Relaxed point defects in ZnSe (P63mc)

Each is one defect in a periodic cell, named by the atoms that it adds and removes. Nearby atoms may have rearranged, and its site needn't be the most stable one. Unless it was free, the lattice is the bulk crystal's, which may come from another functional.

Ag in place of one Zn atom (AgSe24Zn23, charge +2, atomic moments summing to 0.7 μB), relaxed in r2SCAN:
48
Lattice="8.0005 0 -6.5698 -4.0003 6.9287 -6.5698 4.0003 6.9287 6.5698" pbc="T T T"
Zn 3.99 4.63 -9.818
Zn 1.956 8.083 -9.782
Zn 5.988 8.077 -9.806
Se 4 4.629 -7.359
Se 5.966 8.126 -7.352
Se 1.973 8.095 -7.335
Zn 3.987 2.322 -6.54
Ag 7.974 2.297 -6.508
Zn -1.974 5.737 -6.54
Zn 1.994 5.766 -6.538
Zn 5.974 5.83 -6.503
Zn -0.022 9.262 -6.51
Zn 3.977 9.27 -6.504
Zn 8.001 9.253 -6.536
Zn 6.004 12.672 -6.513
Se 3.997 2.328 -4.088
Se -2.01 5.783 -4.076
Se 1.985 5.784 -4.078
Se 5.981 5.799 -4.058
Se -0.019 9.244 -4.066
Se 7.985 9.25 -4.079
Se 3.983 9.251 -4.064
Se 5.992 12.72 -4.068
Se 7.973 2.353 -3.946
Zn 2.016 1.134 -3.266
Zn -0.014 4.622 -3.253
Zn 3.984 4.631 -3.251
Zn 9.983 8.075 -3.286
Zn 7.978 4.67 -3.213
Zn 1.984 8.088 -3.244
Zn 5.981 8.103 -3.242
Zn -0.015 11.55 -3.249
Zn 3.985 11.558 -3.246
Se 2.067 1.081 -0.833
Se 3.973 4.623 -0.797
Se 7.967 4.641 -0.77
Se -0.038 4.735 -0.803
Se 9.906 8.015 -0.839
Se 1.997 8.099 -0.791
Se 5.988 8.075 -0.793
Se 4.01 11.519 -0.796
Se -0.005 11.55 -0.793
Zn 2.001 5.804 0.039
Zn 5.97 5.781 0.048
Zn 4.01 9.235 0.06
Se 1.988 5.772 2.485
Se 5.984 5.766 2.488
Se 4.001 9.237 2.511

Bi in place of one Se atom (BiSe23Zn24, charge +1, atomic moments summing to 1.5 μB), relaxed in r2SCAN:
48
Lattice="8.0005 0 -6.5698 -4.0003 6.9287 -6.5698 4.0003 6.9287 6.5698" pbc="T T T"
Zn 4.029 4.612 -9.799
Zn 1.741 7.958 -9.688
Se 3.984 4.619 -7.355
Se 5.995 8.066 -7.37
Se 1.991 8.068 -7.301
Zn 1.979 5.734 -6.506
Zn 5.98 5.748 -6.526
Zn 7.993 9.244 -6.546
Zn -0.016 9.253 -6.532
Zn 4.004 9.256 -6.541
Zn 6.008 12.717 -6.521
Se 3.994 2.356 -4.103
Bi 8.026 2.359 -4.09
Se -1.953 5.687 -4.1
Se 2 5.783 -4.057
Se 5.966 5.86 -4.08
Se 0.047 9.276 -4.078
Se 3.999 9.26 -4.091
Se 7.996 9.252 -4.091
Se 6.02 12.689 -4.067
Zn 0.045 4.569 -3.25
Zn 3.987 11.546 -3.261
Zn 4.013 4.663 -3.234
Zn -1.735 7.899 -3.214
Zn 2.037 8.087 -3.229
Zn 5.992 8.142 -3.233
Zn 7.94 4.825 -3.116
Se 2.069 1.098 -0.86
Se -0.009 4.595 -0.779
Se 3.987 4.616 -0.789
Se 1.985 8.078 -0.785
Se 5.991 8.082 -0.787
Se 9.962 8.062 -0.843
Se 4.007 11.523 -0.811
Se -0.011 11.554 -0.778
Se 7.983 4.661 -0.702
Zn 0.034 2.206 -0.248
Zn 1.989 5.768 0.026
Zn 3.993 9.226 0.018
Zn 7.988 9.238 0.004
Zn 2.018 12.663 0.011
Zn 5.958 5.785 0.058
Se 1.991 5.782 2.484
Se 5.993 5.774 2.5
Se 4.012 9.217 2.474
Zn 3.985 4.66 3.347
Zn 1.994 8.087 3.263
Zn 6.01 8.078 3.262

Bi in place of one Se atom (BiSe23Zn24, charge +3, atomic moments summing to 1.4 μB), relaxed in r2SCAN:
48
Lattice="8.0005 0 -6.5698 -4.0003 6.9287 -6.5698 4.0003 6.9287 6.5698" pbc="T T T"
Zn 4.021 4.585 -9.779
Zn 1.612 7.855 -9.643
Se 3.991 4.616 -7.349
Se 1.999 8.065 -7.311
Se 6.019 8.085 -7.314
Zn 1.991 5.728 -6.51
Zn 5.97 5.76 -6.533
Zn 4.013 9.246 -6.532
Zn 6.021 12.695 -6.547
Se 4.004 2.349 -4.096
Bi 8.004 2.299 -4.126
Se -1.987 5.716 -4.094
Se 1.992 5.781 -4.074
Se 5.956 5.818 -4.09
Se 7.993 9.231 -4.069
Se 0.008 9.273 -4.086
Se 3.99 9.257 -4.098
Se 6.025 12.675 -4.091
Zn 0.033 4.579 -3.268
Zn 3.975 4.66 -3.22
Zn 2.019 8.074 -3.241
Zn 5.976 8.133 -3.222
Zn 3.968 11.527 -3.23
Zn 0.035 11.559 -3.201
Zn 7.976 5.045 -3.099
Zn -1.665 7.854 -3.094
Se 2.057 1.122 -0.812
Se 4.003 4.619 -0.793
Se 7.989 4.637 -0.752
Se -0.007 4.663 -0.802
Se 1.998 8.085 -0.804
Se 5.991 8.072 -0.791
Se 9.951 8.061 -0.825
Se 0.002 11.542 -0.775
Se 4.007 11.533 -0.799
Zn 0.005 2.301 -0.429
Zn 4.007 2.341 0.033
Zn 2.02 5.786 -0.008
Zn 4.001 9.226 0.014
Zn 7.966 9.24 0.009
Zn 2.015 12.663 0.015
Zn 5.965 5.786 0.05
Zn 0.043 9.25 0.062
Se 2.042 5.744 2.458
Se 6.011 5.777 2.493
Se 4.01 9.218 2.47
Zn 1.992 8.078 3.27
Zn 5.989 8.07 3.293

Bi in place of one Se atom (BiSe23Zn24, charge +2, atomic moments summing to 2.2 μB), relaxed in r2SCAN:
48
Lattice="8.0005 0 -6.5698 -4.0003 6.9287 -6.5698 4.0003 6.9287 6.5698" pbc="T T T"
Zn 4.017 4.594 -9.782
Zn 1.658 7.891 -9.688
Se 3.982 4.616 -7.346
Se 1.983 8.057 -7.319
Se 6.01 8.081 -7.319
Zn 1.977 5.728 -6.507
Zn 5.963 5.755 -6.53
Zn 3.99 9.23 -6.537
Zn 8.03 9.247 -6.516
Zn 6.013 12.676 -6.537
Se 3.971 2.346 -4.097
Bi 8.004 2.294 -4.102
Se -1.995 5.739 -4.09
Se 2.006 5.787 -4.066
Se 5.969 5.807 -4.084
Se 4.004 9.241 -4.096
Se 8.002 9.238 -4.072
Se 0.06 9.276 -4.085
Se 6.009 12.656 -4.082
Zn 0.033 4.603 -3.286
Zn 3.987 4.645 -3.219
Zn 2.045 8.079 -3.224
Zn 5.995 8.128 -3.232
Zn 3.98 11.519 -3.236
Zn 0.043 11.567 -3.211
Zn 8.016 5.03 -3.121
Zn -1.63 7.895 -3.111
Se 2.035 1.121 -0.809
Se 3.99 4.61 -0.787
Se 7.983 4.625 -0.761
Se -0.014 4.658 -0.811
Se 1.997 8.083 -0.788
Se 5.98 8.064 -0.795
Se 9.935 8.05 -0.815
Se 0.001 11.539 -0.778
Se 3.997 11.527 -0.796
Zn -0.018 2.295 -0.42
Zn 3.99 2.327 0.034
Zn 2.008 5.781 0.001
Zn 5.959 5.777 0.049
Zn 3.996 9.225 0.021
Zn 7.948 9.239 0.012
Zn 2.01 12.665 0.016
Se 2.062 5.782 2.465
Se 6.018 5.776 2.493
Se 4.006 9.235 2.481
Zn 2.001 8.099 3.278
Zn 5.988 8.074 3.289

Bi in place of one Se atom (BiSe47Zn48, charge -1), relaxed in r2SCAN:
96
Lattice="0 0 13.1396 12.0008 6.9287 0 0 13.8573 0" pbc="T T T"
Zn 1.978 5.781 0.042
Zn 5.989 5.77 0.037
Zn 4.008 9.242 0.015
Zn 8.014 9.226 0.046
Zn 0.001 9.258 0.045
Zn 6.006 12.688 0.036
Zn 7.989 16.175 0.02
Zn 9.993 5.805 0.065
Zn 2.008 12.725 0.052
Zn 10.026 12.709 0.06
Zn 3.981 16.149 0.065
Bi 0.008 2.315 2.487
Se 2.015 5.837 2.491
Se 5.987 5.775 2.491
Se 4.002 9.245 2.473
Se 7.941 9.232 2.494
Se 0.004 9.259 2.498
Se 2.042 12.659 2.497
Se 6.013 12.696 2.491
Se 9.979 12.778 2.507
Se 4.072 16.158 2.511
Se 8.006 16.179 2.473
Se 9.963 19.593 2.511
Zn 3.977 4.615 3.303
Zn 7.973 4.604 3.313
Zn 2.009 8.121 3.312
Zn 5.968 8.082 3.312
Zn 4.023 11.531 3.314
Zn 8.024 11.543 3.303
Zn 0.002 11.575 3.312
Zn 6.049 15 3.315
Zn 9.995 15.063 3.325
Zn 9.92 8.048 3.373
Zn 11.994 11.646 3.374
Zn 2.087 14.967 3.373
Se 3.989 4.62 5.772
Se 2 8.103 5.782
Se 5.995 8.076 5.779
Se 9.967 8.065 5.843
Se 4.007 11.543 5.779
Se 8.012 11.553 5.771
Se 11.994 11.588 5.847
Se 2.036 14.995 5.845
Se 6.014 15.005 5.782
Se 9.997 15.034 5.789
Se 7.989 18.467 5.78
Se 11.998 18.493 5.778
Zn 0.003 2.307 6.58
Zn 2.001 5.791 6.618
Zn 5.992 5.763 6.6
Zn 4.008 9.241 6.6
Zn 7.987 9.249 6.61
Zn 0 9.258 6.605
Zn 2.007 12.692 6.623
Zn 6.008 12.69 6.598
Zn 9.991 12.725 6.625
Zn 4.02 16.174 6.612
Zn 7.996 16.169 6.635
Zn 9.986 19.618 6.621
Se 0.002 2.313 9.053
Se 4.024 2.326 9.068
Se 2.022 5.783 9.068
Se 6.002 5.779 9.064
Se 3.996 9.239 9.062
Se 7.986 9.258 9.061
Se 2.001 12.683 9.072
Se 6.001 12.71 9.064
Se 9.977 12.719 9.077
Se 8.001 16.171 9.085
Se 11.997 16.174 9.069
Se 9.998 19.611 9.074
Zn 4.007 4.623 9.923
Zn 7.994 4.624 9.913
Zn 1.994 8.088 9.891
Zn 5.999 8.094 9.883
Zn 9.985 8.078 9.852
Zn 4.008 11.546 9.89
Zn -0.001 11.552 9.926
Zn 7.992 11.553 9.922
Zn 11.998 11.57 9.854
Zn 2.02 15.008 9.853
Zn 5.999 15.014 9.914
Zn 10.004 15.017 9.916
Se 1.995 8.101 12.345
Se 6.002 8.079 12.338
Se 9.967 8.068 12.279
Se 4.004 11.55 12.341
Se 11.998 11.59 12.283
Se 2.033 14.995 12.281
Se 3.986 4.61 12.368
Se 7.996 4.63 12.358
Se 8.016 11.547 12.367
Se 5.995 15.003 12.358
Se 10.002 15.027 12.36
Se 11.997 18.499 12.371
Zn 11.999 9.238 13.058

Bi in place of one Se atom (BiSe47Zn48, atomic moments summing to 0.7 μB), relaxed in r2SCAN:
96
Lattice="0 0 13.1396 12.0008 6.9287 0 0 13.8573 0" pbc="T T T"
Zn 1.983 5.784 0.025
Zn 5.997 5.765 0.032
Zn 9.983 5.787 0.023
Zn 0.002 9.226 0.026
Zn 4.013 9.246 0.018
Zn 8.022 9.221 0.033
Zn 1.994 12.718 0.012
Zn 6.006 12.693 0.022
Zn 10.026 12.71 0.025
Zn 3.978 16.15 0.011
Zn 7.985 16.171 0.02
Se 6 5.781 2.491
Se 2.055 5.857 2.481
Se 0.005 9.245 2.486
Se 7.995 9.216 2.491
Bi 11.969 9.249 2.479
Se 4.01 9.262 2.476
Se 1.992 12.706 2.485
Se 6.021 12.683 2.481
Se 10.041 12.693 2.496
Se 7.994 16.135 2.479
Se 4.042 16.177 2.48
Se 9.941 19.558 2.485
Zn 4 4.636 3.311
Zn 2.02 8.138 3.322
Zn 5.988 8.099 3.309
Zn 4.018 11.544 3.307
Zn 8.032 11.527 3.3
Zn 6.024 14.975 3.31
Zn 10.007 15.012 3.306
Zn 7.961 18.43 3.322
Zn 11.971 18.481 3.311
Zn 9.913 7.951 3.421
Zn 0.116 4.765 3.452
Zn 2.208 14.932 3.459
Se 3.99 4.628 5.766
Se 7.98 4.616 5.777
Se 2.008 8.101 5.78
Se 5.99 8.082 5.767
Se 3.997 11.555 5.766
Se 8.002 11.551 5.759
Se 5.996 15.004 5.767
Se 9.992 15.037 5.765
Se 11.986 18.482 5.771
Se 0.001 4.678 5.874
Se 9.955 8.05 5.856
Se 2 15.007 5.857
Zn 4.021 2.328 6.603
Zn 2.027 5.807 6.65
Zn 5.988 5.777 6.604
Zn 0.001 9.243 6.599
Zn 4.013 9.25 6.598
Zn 7.974 9.252 6.604
Zn 11.955 9.257 6.591
Zn 1.988 12.668 6.632
Zn 6.003 12.69 6.596
Zn 9.964 12.746 6.609
Zn 7.985 16.173 6.599
Zn 9.98 19.597 6.644
Se 4.008 2.329 9.054
Se 2.021 5.789 9.087
Se 5.991 5.785 9.062
Se 4 9.241 9.058
Se 11.985 9.249 9.051
Se 7.977 9.263 9.055
Se 1.995 12.677 9.071
Se 6.006 12.711 9.056
Se 9.975 12.719 9.062
Se 7.993 16.167 9.051
Se 11.992 16.171 9.058
Se 9.99 19.607 9.081
Zn 9.966 8.08 9.835
Zn 1.999 15.007 9.815
Zn 4.007 4.624 9.923
Zn 7.974 4.609 9.88
Zn 1.995 8.099 9.886
Zn 5.998 8.096 9.89
Zn 4.017 11.545 9.88
Zn 7.995 11.555 9.921
Zn 11.993 11.577 9.852
Zn 5.996 15.022 9.882
Zn 9.99 15.022 9.886
Zn 11.993 18.469 9.922
Se 0.003 4.649 12.287
Se 7.988 4.615 12.337
Se 2.007 8.093 12.341
Se 6.004 8.079 12.348
Se 9.977 8.065 12.272
Se 4.002 11.552 12.34
Se 2.022 14.993 12.262
Se 5.995 15.007 12.339
Se 9.993 15.021 12.344
Se 3.99 4.616 12.369
Se 8.012 11.542 12.368
Se 11.992 18.476 12.369
Zn 0.009 2.297 13.025

As in place of one Se atom (AsSe23Zn24, charge +1), relaxed in r2SCAN:
48
Lattice="8.0005 0 -6.5698 -4.0003 6.9287 -6.5698 4.0003 6.9287 6.5698" pbc="T T T"
Zn 4.013 4.676 -9.824
Zn 1.681 7.94 -9.673
Se 3.994 4.61 -7.38
Se 6.016 8.083 -7.361
Se 2.05 8.076 -7.34
Zn 4.005 2.307 -6.559
Zn 5.986 5.777 -6.563
Zn 2.002 5.746 -6.55
Zn 0.022 9.198 -6.51
Zn 4.058 9.239 -6.51
As 8.496 2.79 -4.187
Se 4.005 2.356 -4.1
Se 2.015 5.763 -4.106
Se -2.043 5.866 -4.114
Se 5.898 5.879 -4.099
Se 0.205 9.119 -4.069
Se 4.032 9.269 -4.056
Se 7.999 9.274 -4.079
Se 5.995 12.729 -4.107
Zn -0.037 4.7 -3.367
Zn -1.896 8.179 -3.255
Zn 0.013 11.39 -3.257
Zn 3.945 11.57 -3.256
Zn 2.01 1.188 -3.23
Zn 3.978 4.653 -3.226
Zn 2.14 8.007 -3.167
Zn 6.01 8.144 -3.203
Zn 10.029 8.588 -3.063
Zn 7.535 4.59 -2.977
Se -0.083 4.641 -0.939
Se 2.022 1.161 -0.812
Se 4.001 4.576 -0.788
Se 6.009 8.083 -0.77
Se -0.021 11.509 -0.804
Se 3.978 11.559 -0.8
Se 2.02 7.99 -0.709
Se 10.061 8.116 -0.731
Se 7.931 4.653 -0.641
Zn 0.082 2.418 0.038
Zn 1.926 5.628 -0.021
Zn 10.005 5.766 -0.019
Zn 0.023 9.196 0.021
Zn 3.993 9.24 -0.013
Zn 1.96 12.71 0.007
Zn 5.912 5.805 0.111
Se 1.779 5.001 2.374
Se 4.038 9.273 2.447
Se 5.916 5.81 2.541

As in place of one Se atom (AsSe23Zn24, charge +3), relaxed in r2SCAN:
48
Lattice="8.0005 0 -6.5698 -4.0003 6.9287 -6.5698 4.0003 6.9287 6.5698" pbc="T T T"
Zn 3.974 4.641 -9.768
Zn 1.537 7.834 -9.708
Zn 6.069 7.888 -9.449
Se 2.058 8.05 -7.409
Se 3.968 4.607 -7.345
Se 6.02 8.065 -7.133
Zn 1.964 5.742 -6.57
Zn 5.955 5.698 -6.51
Zn 3.985 9.236 -6.538
Zn 6.022 12.73 -6.544
Zn 8.032 9.257 -6.44
Se -0.162 9.226 -4.266
Se 3.954 2.344 -4.127
Se -2.079 5.828 -4.097
Se 1.946 5.758 -4.124
Se 5.857 5.813 -4.073
Se 3.869 9.27 -4.084
Se 5.978 12.655 -4.098
Se 7.944 9.235 -4
Zn -0.056 4.638 -3.35
Zn 3.908 4.613 -3.223
Zn 5.871 8.136 -3.219
Zn 0.08 11.482 -3.167
Zn 3.941 11.561 -3.24
Zn 2.112 7.915 -3.128
Zn 9.997 8.615 -2.953
Zn 7.767 5.178 -2.909
Se 2.084 1.059 -0.95
Se -0.081 4.646 -0.901
Se 3.964 4.606 -0.809
Se 5.999 8.062 -0.786
Se -0.02 11.518 -0.765
Se 3.976 11.529 -0.803
Se 7.973 4.656 -0.657
Se 1.969 8.056 -0.729
Se 10.139 8.16 -0.616
Zn 4.037 2.268 -0.192
Zn 0.295 2.41 -0.102
Zn 1.919 5.711 -0.097
Zn 4 9.226 -0.021
Zn 8.001 9.228 -0.001
Zn 1.992 12.681 -0.001
Zn 5.909 5.778 0.061
As 1.369 2.807 2.188
Se 1.827 5.201 2.397
Se 3.961 9.24 2.438
Se 5.933 5.765 2.484
Zn 5.954 8.081 3.211

As in place of one Se atom (AsSe23Zn24, charge +2, atomic moments summing to 0.6 μB), relaxed in r2SCAN:
48
Lattice="8.0005 0 -6.5698 -4.0003 6.9287 -6.5698 4.0003 6.9287 6.5698" pbc="T T T"
Zn 4.011 4.659 -9.8
Zn 1.59 7.852 -9.656
Se 3.986 4.611 -7.365
Se 2.043 8.081 -7.348
Se 6.023 8.098 -7.315
Zn 3.986 2.311 -6.553
Zn -2.028 5.787 -6.558
Zn 5.974 5.777 -6.574
Zn 6.014 12.698 -6.568
Zn 2 5.754 -6.545
Zn 0.029 9.209 -6.524
Zn 4.045 9.236 -6.509
As 8.663 2.812 -4.267
Se 3.986 2.331 -4.096
Se 2.035 5.76 -4.104
Se 5.901 5.835 -4.111
Se -2.059 5.872 -4.111
Se 0.187 9.125 -4.077
Se 4.017 9.274 -4.065
Se 7.981 9.263 -4.068
Se 5.997 12.689 -4.108
Zn -0.028 4.706 -3.395
Zn 1.97 1.2 -3.221
Zn 3.977 4.613 -3.212
Zn 2.129 8.004 -3.184
Zn -1.83 8.116 -3.154
Zn 5.979 8.13 -3.215
Zn 0.082 11.376 -3.199
Zn 3.949 11.568 -3.241
Zn 7.71 4.872 -2.981
Zn 10.016 8.626 -3.04
Se -0.088 4.673 -0.963
Se 2.011 1.177 -0.787
Se 4.015 4.584 -0.781
Se 5.999 8.085 -0.783
Se -0.015 11.525 -0.786
Se 3.98 11.566 -0.795
Se 7.944 4.657 -0.66
Se 2.012 8.019 -0.729
Se 10.047 8.117 -0.716
Zn 1.935 5.668 -0.122
Zn 0.044 2.451 -0.034
Zn 0.035 9.223 0.045
Zn 3.994 9.243 -0.02
Zn 5.917 5.819 0.115
Se 1.834 4.957 2.31
Se 4.014 9.279 2.442
Se 5.92 5.814 2.547

As in place of one Se atom (AsSe47Zn48, charge -1), relaxed in r2SCAN:
96
Lattice="0 0 13.1396 12.0008 6.9287 0 0 13.8573 0" pbc="T T T"
Zn 5.995 5.766 0.038
Zn 3.996 9.235 0.033
Zn 6.003 12.691 0.036
Zn 7.992 16.17 0.039
Zn 11.998 16.167 0.04
Zn 1.977 5.766 0.056
Zn 9.997 5.796 0.065
Zn 8.016 9.223 0.054
Zn 11.997 9.232 0.142
Zn 1.995 12.721 0.053
Zn 10.021 12.696 0.062
Zn 3.974 16.148 0.057
As 0.004 2.311 2.501
Se 1.997 5.791 2.506
Se 5.995 5.78 2.496
Se 9.987 5.773 2.513
Se 0.001 9.249 2.497
Se 4.002 9.237 2.49
Se 7.997 9.233 2.503
Se 2.021 12.7 2.504
Se 6.01 12.703 2.496
Se 10.011 12.72 2.509
Se 4.008 16.157 2.506
Se 8.004 16.169 2.495
Zn 1.92 1.2 3.301
Zn 0.003 4.527 3.299
Zn 3.988 4.611 3.302
Zn 7.997 4.62 3.31
Zn 2.003 8.086 3.307
Zn 6.004 8.098 3.31
Zn 10.083 8.133 3.301
Zn 4.006 11.544 3.308
Zn 8.023 11.544 3.303
Zn 0.003 11.572 3.308
Zn 6 15.021 3.311
Zn 10.004 15.013 3.313
Se 3.991 4.615 5.775
Se 1.999 8.09 5.776
Se 5.993 8.076 5.778
Se 9.983 8.076 5.792
Se 3.995 11.543 5.776
Se 8.003 11.547 5.776
Se 11.998 11.557 5.793
Se 2.006 15.005 5.793
Se 6 15.005 5.779
Se 9.991 15.017 5.779
Se 7.996 18.472 5.777
Se 11.995 18.473 5.779
Zn 1.987 5.777 6.598
Zn 5.994 5.76 6.598
Zn 9.995 5.78 6.599
Zn 3.998 9.236 6.601
Zn 7.999 9.235 6.6
Zn 11.997 9.231 6.59
Zn 1.991 12.711 6.598
Zn 6.001 12.689 6.598
Zn 10.007 12.7 6.6
Zn 3.987 16.157 6.599
Zn 7.991 16.168 6.609
Zn 11.997 16.164 6.599
Se 0.003 2.316 9.057
Se 4.006 2.316 9.062
Se 2.011 5.778 9.061
Se 6.002 5.778 9.064
Se 0.001 9.244 9.064
Se 3.999 9.239 9.065
Se 8.001 9.246 9.062
Se 2.003 12.698 9.06
Se 6.004 12.705 9.064
Se 9.993 12.707 9.063
Se 8.004 16.17 9.072
Se 10.003 19.624 9.062
Zn 2.002 1.156 9.887
Zn 0 4.631 9.889
Zn 4.004 4.618 9.907
Zn 8.004 4.625 9.9
Zn 1.998 8.083 9.893
Zn 6.003 8.094 9.891
Zn 10.008 8.081 9.886
Zn 4.003 11.549 9.894
Zn 0.002 11.557 9.904
Zn 8.003 11.55 9.908
Zn 5.998 15.019 9.898
Zn 10.007 15.009 9.9
Se 1.993 1.151 12.329
Se 1.995 8.081 12.35
Se 5.999 8.082 12.349
Se 10.001 8.081 12.326
Se 3.996 11.546 12.349
Se 11.998 11.545 12.329
Se 3.99 4.612 12.362
Se 8.002 4.621 12.354
Se 8.009 11.543 12.363
Se 5.995 15.009 12.353
Se 9.995 15.012 12.354
Se 11.993 18.482 12.36

As in place of one Se atom (AsSe47Zn48, atomic moments summing to 0.7 μB), relaxed in r2SCAN:
96
Lattice="0 0 13.1396 12.0008 6.9287 0 0 13.8573 0" pbc="T T T"
Zn 3.976 2.295 0.026
Zn 1.986 5.773 0.028
Zn 5.998 5.763 0.028
Zn 9.999 5.783 0.041
Zn 3.997 9.242 0.031
Zn 8.009 9.22 0.036
Zn 1.986 12.712 0.028
Zn 6.002 12.689 0.03
Zn 10.017 12.695 0.035
Zn 7.985 16.164 0.026
Zn 11.997 16.157 0.028
Zn 0 2.298 0.09
Se 4.005 2.312 2.491
Se 2.016 5.786 2.491
Se 5.997 5.783 2.49
Se 0 9.24 2.492
Se 7.998 9.228 2.493
As 11.984 9.231 2.473
Se 3.988 9.263 2.494
Se 5.996 12.705 2.493
Se 10.038 12.657 2.501
Se 1.977 12.759 2.493
Se 8.004 16.148 2.488
Se 9.982 19.616 2.5
Zn 4.011 4.621 3.314
Zn 1.998 8.092 3.323
Zn 5.998 8.101 3.315
Zn 10.063 8.097 3.311
Zn 8.002 11.534 3.307
Zn 3.983 11.576 3.321
Zn 6.004 15.015 3.322
Zn 10.015 14.991 3.315
Zn 7.986 18.465 3.315
Zn 11.997 18.491 3.314
Zn 1.998 1.226 3.378
Zn 0.084 4.563 3.36
Se 2.005 1.163 5.814
Se 0.004 4.621 5.809
Se 3.997 4.622 5.774
Se 1.998 8.083 5.781
Se 5.987 8.079 5.775
Se 9.981 8.075 5.792
Se 7.997 11.545 5.77
Se 3.987 11.555 5.777
Se 5.993 15.003 5.778
Se 9.995 15.006 5.772
Se 7.994 18.468 5.776
Se 11.995 18.472 5.776
Zn 4.012 2.322 6.61
Zn 1.999 5.776 6.615
Zn 5.998 5.765 6.602
Zn 9.995 5.773 6.606
Zn 3.998 9.242 6.602
Zn 7.986 9.238 6.604
Zn 11.979 9.228 6.615
Zn 1.985 12.701 6.614
Zn 5.999 12.689 6.602
Zn 9.992 12.7 6.605
Zn 7.989 16.165 6.601
Zn 11.995 16.157 6.601
Se 4.005 2.316 9.064
Se 2.012 5.775 9.066
Se 6.002 5.779 9.063
Se 0 9.242 9.061
Se 3.994 9.241 9.062
Se 7.998 9.241 9.061
Se 11.999 9.245 9.067
Se 2.004 12.699 9.066
Se 6.003 12.708 9.062
Se 9.992 12.702 9.062
Se 8.005 16.162 9.059
Se 9.997 19.622 9.062
Zn 2.001 1.158 9.874
Zn 0.001 4.634 9.879
Zn 4.009 4.618 9.896
Zn 1.993 8.082 9.885
Zn 5.997 8.094 9.887
Zn 10.002 8.076 9.878
Zn 4.01 11.546 9.887
Zn 7.996 11.545 9.899
Zn 6 15.021 9.887
Zn 10.008 15.007 9.887
Zn 7.995 18.472 9.888
Zn 11.999 18.485 9.891
Se 1.99 1.15 12.323
Se 0 4.612 12.327
Se 1.999 8.084 12.345
Se 5.991 8.08 12.348
Se 9.998 8.077 12.324
Se 3.991 11.553 12.349
Se 5.986 15.004 12.347
Se 9.994 15.006 12.349
Se 7.998 18.469 12.347
Se 3.993 4.613 12.352
Se 8.005 11.541 12.357
Se 11.993 18.471 12.35
